Relaxed structures from a DFT study of an N vacancy near the interface of Si3N4 on the polar faces of GaN

They can include metastable forms and reference structures, such as a clean host or a free molecule. Learned potentials proposed many of the starting structures, and made any amorphous part.

A periodic cell (Ga150H42N291Si100, charge -1), relaxed in HSE06:
583
Lattice="11.0371 11.4701 0 -11.9201 11.4701 0 -0.2932 -0.2245 23.9293" pbc="T T T"
H -4.25 10.306 0.019
H 7.204 10.33 0.039
N -1.755 12.689 0.43
N 9.739 12.696 0.481
N -0.426 18.097 0.525
N 0.02 6.606 0.572
N -2.298 4.398 0.691
N -2.743 15.865 0.664
N 2.171 8.852 0.828
N -0.936 9.627 0.781
N -7.167 11.053 0.798
N 4.327 11.113 0.809
N -4.935 13.427 0.827
N 6.565 13.441 0.827
N 3.398 14.214 0.842
N 0.313 15.037 0.82
N -5.787 16.451 0.759
N 5.698 16.461 0.764
N 1.721 20.321 0.848
N -1.381 21.101 0.802
N 0.758 3.541 0.878
N 3.054 5.759 0.888
N -3.172 7.357 0.93
N -6.215 8.069 0.907
N 5.265 8.081 0.885
N -10.23 11.885 0.888
N 1.253 11.906 0.853
N -8.093 14.148 0.878
N 2.609 17.252 0.88
N -3.616 18.823 0.928
N -4.062 10.396 1.005
N 7.422 10.406 1.022
Ga -3.185 13.959 1.234
Ga -2.248 10.965 1.305
Ga 9.236 10.969 1.332
Ga -0.04 13.15 1.344
Ga 8.312 13.967 1.266
Ga 0.411 1.66 1.402
Ga -0.532 4.86 1.434
Ga 4.753 6.258 1.406
Ga 1.781 7.021 1.363
Ga -1.345 7.834 1.355
Ga 0.845 10.183 1.377
Ga 2.939 12.395 1.445
Ga -6.236 14.637 1.408
Ga 5.258 14.653 1.405
Ga -0.98 16.342 1.399
Ga -4.074 17.025 1.448
Ga 4.309 17.726 1.421
Ga 1.326 18.495 1.361
Ga -1.79 19.307 1.353
Ga 0.396 21.639 1.414
Ga 2.58 4.066 1.48
Ga -3.628 5.563 1.463
Ga -7.565 9.316 1.518
Ga 3.92 9.347 1.478
Ga -5.39 11.731 1.455
Ga 6.107 11.753 1.479
Ga -8.54 12.337 1.485
Ga 2.129 15.562 1.465
Ga -4.48 8.61 1.561
Ga 7.002 8.616 1.555
N -2.676 2.505 3.284
N 1.69 7.087 3.346
N -1.376 7.844 3.313
N 0.812 10.124 3.349
N -2.264 10.936 3.286
N 9.222 10.936 3.31
N -0.092 13.217 3.322
N -3.126 13.975 3.258
N -0.96 16.305 3.323
N -1.816 19.315 3.314
N 0.357 1.732 3.37
N 2.568 3.994 3.419
N -0.514 4.825 3.352
N -3.603 5.548 3.384
N 4.816 6.316 3.376
N -7.574 9.354 3.432
N 3.911 9.368 3.398
N -5.391 11.66 3.407
N 6.1 11.673 3.42
N -8.445 12.404 3.43
N 3.035 12.429 3.395
N -6.271 14.729 3.37
N 5.216 14.737 3.368
N 2.121 15.477 3.405
N -4.046 17.017 3.369
N 4.37 17.785 3.391
N 1.242 18.558 3.352
N 0.37 21.585 3.385
N -4.48 8.61 3.465
N 7.004 8.613 3.459
Ga 0.801 3.505 4.011
Ga -2.269 4.267 3.994
Ga 3.024 5.802 3.969
Ga -0.054 6.598 4.011
Ga -3.131 7.333 4.018
Ga 5.229 8.083 4.044
Ga 2.122 8.862 4.002
Ga -0.952 9.648 3.961
Ga -4.025 10.424 4.005
Ga 7.46 10.426 4.011
Ga 4.344 11.163 4.041
Ga -10.238 11.912 4.011
Ga 1.239 11.927 3.962
Ga -1.834 12.708 3.975
Ga 9.649 12.703 4.01
Ga -4.91 13.464 3.95
Ga 6.574 13.475 3.965
Ga -8.019 14.197 4.034
Ga 3.46 14.215 4.019
Ga 0.354 14.984 3.986
Ga -2.712 15.735 3.973
Ga -5.818 16.497 4.011
Ga 5.661 16.502 4.025
Ga 2.577 17.279 3.983
Ga -0.499 18.068 4.016
Ga -3.571 18.8 4.011
Ga 1.675 20.324 4.038
Ga -1.394 21.112 3.99
Ga -6.25 8.078 4.068
Ga -7.133 11.148 4.073
N -2.267 4.276 5.942
N 3.02 5.8 5.931
N 2.129 8.876 5.946
N -0.96 9.649 5.916
N 1.242 11.937 5.932
N -1.836 12.696 5.936
N -4.917 13.455 5.925
N 6.568 13.466 5.933
N 0.362 14.991 5.939
N -2.708 15.745 5.925
N 2.576 17.281 5.948
N -3.576 18.811 5.949
N -1.396 21.117 5.948
N -1.388 1.223 5.971
N 0.806 3.508 5.962
N -5.365 5.037 5.965
N -0.072 6.58 5.953
N -3.143 7.343 5.956
N -6.255 8.094 6.001
N 5.23 8.095 5.975
N -9.353 8.873 5.984
N -4.032 10.412 5.955
N 7.459 10.416 5.957
N -7.138 11.155 6.013
N 4.346 11.167 5.979
N -10.235 11.924 5.981
N -8.02 14.207 5.982
N 3.461 14.226 5.965
N -5.804 16.498 5.951
N -0.512 18.054 5.963
Ga 0.377 1.732 6.639
Ga -2.716 2.494 6.598
Ga 2.576 4.021 6.597
Ga -0.501 4.788 6.593
Ga -3.597 5.554 6.571
Ga 4.782 6.295 6.576
Ga 1.71 7.082 6.566
Ga -1.381 7.878 6.584
Ga -4.478 8.625 6.581
Ga 7.009 8.626 6.563
Ga -7.588 9.369 6.625
Ga 3.896 9.377 6.579
Ga -10.675 10.148 6.637
Ga 0.802 10.157 6.579
Ga -2.27 10.915 6.593
Ga 9.215 10.912 6.626
Ga -5.363 11.679 6.603
Ga 6.123 11.683 6.587
Ga -8.476 12.434 6.636
Ga 3.005 12.445 6.588
Ga -0.071 13.211 6.593
Ga -3.163 13.964 6.577
Ga -6.249 14.711 6.589
Ga 5.231 14.718 6.592
Ga 2.13 15.499 6.593
Ga -0.947 16.262 6.589
Ga -4.038 17.023 6.559
Ga 4.338 17.769 6.607
Ga 1.264 18.554 6.603
Ga -1.822 19.347 6.608
N -2.718 2.501 8.549
N -0.489 4.79 8.541
N -3.601 5.566 8.507
N 4.784 6.281 8.514
N 1.71 7.083 8.499
N -1.38 7.904 8.527
N -4.487 8.63 8.524
N 7.008 8.634 8.499
N 3.899 9.368 8.51
N 0.802 10.159 8.538
N -2.28 10.918 8.548
N 6.117 11.674 8.544
N 3.008 12.453 8.532
N -3.17 13.972 8.528
N -6.258 14.705 8.538
N 5.226 14.713 8.541
N -0.937 16.27 8.54
N -4.044 17.038 8.494
N 1.266 18.56 8.545
N 0.384 1.733 8.608
N 2.576 4.016 8.55
N -6.696 6.289 8.554
N -7.592 9.358 8.563
N -10.669 10.148 8.605
N 9.214 10.913 8.585
N -5.379 11.668 8.564
N -8.478 12.438 8.589
N -0.069 13.218 8.556
N 2.13 15.497 8.551
N -1.817 19.377 8.556
Ga -2.272 4.303 9.139
Ga -0.061 6.604 9.115
Ga -3.147 7.356 9.122
Ga -6.248 8.083 9.148
Ga 5.242 8.077 9.082
Ga 2.128 8.865 9.143
Ga 4.323 11.161 9.132
Ga -2.722 15.773 9.127
Ga -5.797 16.487 9.146
Ga -3.592 18.826 9.125
Ga -1.393 1.231 9.216
Ga 0.837 3.52 9.25
Ga -5.352 5.019 9.165
Ga 3.009 5.8 9.176
Ga -9.352 8.86 9.233
Ga -0.948 9.682 9.238
Ga -4.043 10.402 9.189
Ga 7.44 10.399 9.192
Ga -7.164 11.144 9.191
Ga 1.26 11.935 9.204
Ga -1.839 12.703 9.174
Ga -4.932 13.454 9.19
Ga 6.552 13.455 9.191
Ga -8.026 14.225 9.227
Ga 3.453 14.229 9.205
Ga 0.384 14.994 9.229
Ga 2.564 17.274 9.207
Ga -0.507 18.077 9.152
Ga -10.22 11.916 9.294
Ga -1.381 21.148 9.303
N -0.073 6.641 11.028
N -3.137 7.378 11.036
N 5.259 8.034 10.994
N -3.589 18.844 11.039
N -2.273 4.342 11.063
N -5.336 4.985 11.116
N 2.995 5.808 11.115
N -6.236 8.046 11.083
N 2.137 8.851 11.074
N -7.204 11.094 11.127
N 4.29 11.123 11.059
N 1.268 11.941 11.145
N -1.857 12.714 11.114
N -2.729 15.808 11.05
N -5.785 16.451 11.091
N -0.522 18.114 11.073
N -1.415 1.246 11.158
N 0.84 3.541 11.241
N -9.341 8.834 11.189
N -0.953 9.745 11.247
N -4.061 10.4 11.161
N 7.423 10.394 11.163
N -4.928 13.438 11.157
N 6.555 13.441 11.157
N -8.024 14.235 11.182
N 3.453 14.239 11.157
N 0.379 15.012 11.225
N 2.553 17.283 11.154
N -10.214 11.902 11.265
N -1.375 21.209 11.338
Ga 3.943 9.297 11.592
Ga -2.705 2.571 11.719
Ga -0.506 4.879 11.656
Ga -3.601 5.623 11.726
Ga -6.685 6.25 11.709
Ga 4.789 6.262 11.668
Ga 1.668 7.077 11.739
Ga -1.385 7.905 11.722
Ga -4.481 8.586 11.707
Ga 6.975 8.578 11.704
Ga -5.451 11.639 11.729
Ga 6.032 11.637 11.716
Ga -3.142 14.03 11.696
Ga -0.972 16.342 11.658
Ga -4.062 17.087 11.716
Ga -7.554 9.28 11.755
Ga 0.897 10.159 11.84
Ga -2.354 11.003 11.843
Ga 3.027 12.43 11.823
Ga -0.083 13.187 11.809
Ga -6.255 14.694 11.78
Ga 5.219 14.684 11.776
Ga 1.212 18.528 11.831
Ga -1.86 19.369 11.765
Ga 0.358 1.729 11.867
Ga 9.119 11.001 11.884
Ga -8.443 12.439 11.88
Ga 2.158 15.524 11.918
Ga 2.616 4.072 11.955
Ga -10.553 10.114 12.017
H 0.244 1.587 13.417
H 3.213 12.558 13.396
H -0.164 12.949 13.353
N 4.99 6.114 13.545
N 4.089 8.766 13.51
H -8.25 12.583 13.451
N -2.918 14.389 13.545
N -2.534 2.957 13.572
N -0.641 5.223 13.585
N -3.368 5.772 13.636
N -6.458 6.085 13.603
N -1.474 7.83 13.621
N -4.491 8.265 13.595
N 6.93 8.261 13.588
N -5.795 11.535 13.569
N 5.683 11.512 13.553
N -1.139 16.67 13.592
N -3.865 17.198 13.632
N 1.41 7.25 13.655
N -7.424 8.663 13.743
N 1.494 9.997 13.676
N -2.002 19.275 13.663
N 2.994 4.293 13.825
N 2.498 15.749 13.797
N 0.904 18.628 13.753
H 4.351 9.681 13.909
N -2.87 11.451 13.932
N -6.307 14.62 13.902
N 5.134 14.59 13.892
H 0.032 4.572 14.017
N -9.887 9.841 13.96
N 8.587 11.454 13.967
H -0.468 16.01 14.013
Si -2.286 4.581 14.091
H -7.222 9.595 14.132
H -5.337 14.888 14.1
H 6.104 14.859 14.095
Si -2.768 16.018 14.079
Si -3.062 7.414 14.15
Si -5.979 7.595 14.194
Si 5.413 7.623 14.184
Si 2.393 8.588 14.16
Si -3.607 18.85 14.177
Si -0.178 6.88 14.258
Si -0.718 18.312 14.28
Si -7.323 16.148 14.368
Si 4.098 16.111 14.36
H 0.642 2.762 14.531
H -2.14 10.939 14.48
H 9.343 10.968 14.502
H 0.023 14.087 14.464
Si 1.924 19.814 14.483
Si -4.495 11.191 14.622
Si 5.207 12.808 14.617
Si -6.232 12.86 14.634
Si 6.953 11.144 14.65
Si -3.021 13.166 14.724
Si 8.431 13.182 14.735
Si 0.873 10.556 15.118
N 0.111 14.848 15.137
N 0.659 3.519 15.215
Si -10.522 10.648 15.26
N -4.594 12.85 15.312
N 6.852 12.819 15.326
Si 1.722 15.374 15.268
Si 2.267 4.105 15.365
N -10.315 12.322 15.539
N 1.106 12.194 15.569
N -1.198 22.181 15.64
N -0.792 10.595 15.663
N -2.717 15.73 15.738
N -2.211 4.357 15.759
N -1.295 1.892 15.881
N -5.777 7.644 15.903
N 5.38 7.578 15.884
N -2.994 7.846 15.858
N 6.47 10.097 15.894
N -4.886 10.174 15.913
N 4.214 11.93 15.896
N -7.216 12.024 15.922
N -1.768 13.25 15.939
N 2.899 14.2 15.852
N -3.634 19.241 15.89
N -0.331 6.803 16.013
N -8.543 14.366 15.982
N -0.924 18.241 16.02
N 4.742 5.002 16.094
N 4.22 16.307 16.085
Si -0.78 3.519 16.176
N -8.678 8.03 16.163
Si -1.291 14.887 16.171
Si -0.031 0.85 16.279
Si -0.509 12.182 16.321
Si 2.595 12.626 16.294
Si -8.831 12.765 16.316
H -2.358 5.155 16.359
N 2.155 5.517 16.39
Si 6.76 8.461 16.444
Si -4.428 8.587 16.428
Si 2.839 8.749 16.418
H -2.91 16.493 16.373
N 1.465 16.725 16.399
N 1.344 9.637 16.566
Si 3.807 6.48 16.66
Si -1.638 7.561 16.888
Si -7.102 7.931 16.885
N -10.2 10.01 16.883
Si 5.197 10.805 16.911
Si -6.198 10.883 16.902
Si -2.246 19.026 16.891
H 5.959 13.531 17.019
Si 4.062 14.816 16.977
H -5.595 13.683 17.123
Si -7.468 15.075 17.107
Si -0.003 17.222 17.141
Si 0.655 5.831 17.172
Si -0.189 10.041 17.224
Si 2.962 16.871 17.2
Si -0.822 21.665 17.253
N -7.239 9.59 17.483
N 4.064 9.565 17.491
N -0.315 4.251 17.621
Si -8.97 9.161 17.584
N -0.874 15.678 17.603
N 5.253 13.854 17.687
H -4.654 6.081 17.823
N -6.312 13.95 17.798
N -1.113 8.866 17.928
H -5.186 17.473 17.89
N -1.67 20.381 17.875
N -0.1 0.32 17.985
N -0.445 11.652 18.006
N -9.285 12.806 17.964
N 2.222 12.808 17.954
N -2.054 6.415 18.08
N -4.387 8.777 18.14
N 7.037 8.799 18.14
N 6.369 11.575 18.136
N -2.604 17.882 18.112
N 3.602 18.175 18.088
N -5.082 11.598 18.163
N 3.034 15.476 18.2
H -9.92 12.084 18.269
N 3.425 4.032 18.41
N 4.074 6.685 18.384
H 1.792 12.023 18.42
H -3.095 13.513 18.574
N 0.105 18.213 18.577
N 0.641 6.751 18.659
H 8.303 13.613 18.73
Si -3.532 5.994 18.773
Si 3.809 8.374 18.796
Si 7.403 10.397 18.826
Si -4.071 17.44 18.848
Si -4.09 10.367 18.87
Si 2.224 14.198 18.949
Si -1.403 3.901 19.005
Si -9.248 14.125 19.035
Si -1.87 15.327 19.037
N -1.791 2.219 19.092
Si -6.046 12.721 19.14
Si 5.501 12.798 19.108
N -2.206 13.619 19.058
N -3.133 4.419 19.3
N -9.368 8.816 19.315
Si -1.068 0.697 19.399
Si 3.917 5.315 19.43
Si -0.888 6.492 19.37
N 9.021 10.704 19.423
Si -1.475 12.093 19.386
N -3.597 15.856 19.356
Si -1.407 17.968 19.366
N -2.459 10.642 19.467
N 2.287 8.652 19.635
Si -1.306 9.266 19.613
Si -1.833 20.759 19.581
Si -4.956 8.123 19.7
Si 6.514 8.248 19.711
Si 3.823 17.758 19.803
N -6.959 11.343 19.942
N 0.816 14.481 19.944
Si 1.126 18.714 19.908
N 1.253 2.918 20.011
N 4.593 11.537 19.974
N -0.592 4.947 20.096
Si 1.62 7.114 20.09
N 4.876 8.461 20.095
N -1.024 16.432 20.065
N -3.961 6.856 20.231
N -6.569 7.925 20.244
N -8.117 13.66 20.221
N 3.306 13.824 20.2
N -6.521 16.112 20.192
N 4.977 16.404 20.167
N 2.099 17.325 20.245
N 2.432 5.596 20.349
N -1.552 7.754 20.323
N -4.815 9.749 20.308
N 6.802 9.874 20.349
N 5.941 13.994 20.331
N -4.533 18.368 20.281
N -2.087 19.244 20.287
Si -4.373 4.081 20.416
N -5.455 13.763 20.445
Si -4.836 15.39 20.424
N -9.803 11.722 20.538
N 1.739 11.764 20.529
N -0.485 21.317 20.541
N 0.057 9.835 20.578
Si -9.777 10.007 20.564
Si 0.652 16.11 20.593
Si 1.028 4.532 20.653
Si 1.816 10.015 20.661
Si -6.685 9.713 20.787
Si 4.951 10.025 20.842
Si -8.167 12.079 20.842
Si 4.442 14.872 20.759
Si 3.347 12.247 20.852
Si -6.955 14.596 20.897
Si 0.712 13.051 21.049
Si 1.125 1.529 21.102
H -0.304 10.658 21.074
N -0.899 12.369 21.13
H -0.845 22.124 21.066
N -0.49 0.892 21.162
Si -2.769 7.36 21.461
N 0.209 18.819 21.519
Si -3.266 18.852 21.468
H -0.345 19.672 21.458
N 0.7 7.286 21.646
H 0.2 8.172 21.561
N -8.333 9.853 21.659
N 3.249 10.024 21.74
Si -4.201 10.066 21.912
Si 7.369 10.145 21.949
N -3.531 11.717 22.129
N -4.114 4.304 22.163
N 7.981 11.787 22.191
N -4.574 15.718 22.158
N -3.266 8.72 22.324
H -4.352 12.312 22.271
N 0.306 16.295 22.304
N -2.409 17.485 22.342
N 0.712 4.764 22.363
N -1.948 6.009 22.382
N 8.232 8.749 22.364
N -5.939 10.105 22.396
N 5.644 10.299 22.446
N 4.08 15.163 22.42
Si -1.638 1.253 22.531
H 5.437 6.052 22.511
N -7.863 12.334 22.514
N 3.688 12.486 22.515
Si -2.1 12.698 22.482
N 1.242 13.784 22.529
N -1.805 14.479 22.503
N -7.363 14.984 22.504
N 1.663 2.245 22.587
N -1.363 3.004 22.556
H -5.938 6.155 22.574
H 7.176 12.294 22.568
Si -0.64 17.696 22.624
Si -0.194 6.182 22.689
Si -2.514 4.379 22.842
Si -2.967 15.841 22.814
Si -6.141 16.151 22.937
Si 5.363 16.218 22.941
Si -7.416 10.765 22.977
Si 4.119 10.912 23.002
Si 2.994 13.932 23.047
Si -0.07 14.814 23.026
Si 0.364 3.3 23.092
Si -8.512 13.8 23.092
H 1.934 8.621 23.738
H -1.307 9.378 23.693
H -1.743 20.861 23.713
H -3.512 7.288 23.85
H -6.473 7.903 23.819
H 5.009 7.899 23.796
H -3.948 18.764 23.85
H 1.485 20.109 23.758
